Relaxed crystal structures

CuAl (Cmcm), relaxed in r2SCAN:
{"group": "Cmcm", "cell": {"a": 2.814, "b": 9.437, "c": 4.006}, "sites": [["Cu", "4c", 0, 0.0751, 0.25], ["Al", "4c", 0, 0.3398, 0.25]]}

CuAl (R3), relaxed in r2SCAN:
{"group": "R3", "cell": {"a": 6.956, "c": 7.632}, "sites": [["Cu", "3a", 0, 0, 0], ["Cu", "9b", 0.0279, 0.7177, 0.4593], ["Al", "3a", 0, 0, 0.6607], ["Al", "9b", 0.0803, 0.3946, 0.9097]]}

CuAl (P-6m2), relaxed in r2SCAN:
{"group": "P-6m2", "cell": {"a": 2.754, "c": 4.041}, "sites": [["Cu", "1a", 0, 0, 0], ["Al", "1d", "1/3", "2/3", 0.5]]}

CuAl (P4/mmm), relaxed in r2SCAN:
{"group": "P4/mmm", "cell": {"a": 3, "c": 2.871}, "sites": [["Cu", "1a", 0, 0, 0], ["Al", "1d", 0.5, 0.5, 0.5]]}

CuAl (P63/mmc), relaxed in r2SCAN:
{"group": "P6_3/mmc", "cell": {"a": 3.56, "c": 5.639}, "sites": [["Al", "2a", 0, 0, 0], ["Cu", "2c", "1/3", "2/3", 0.25]]}
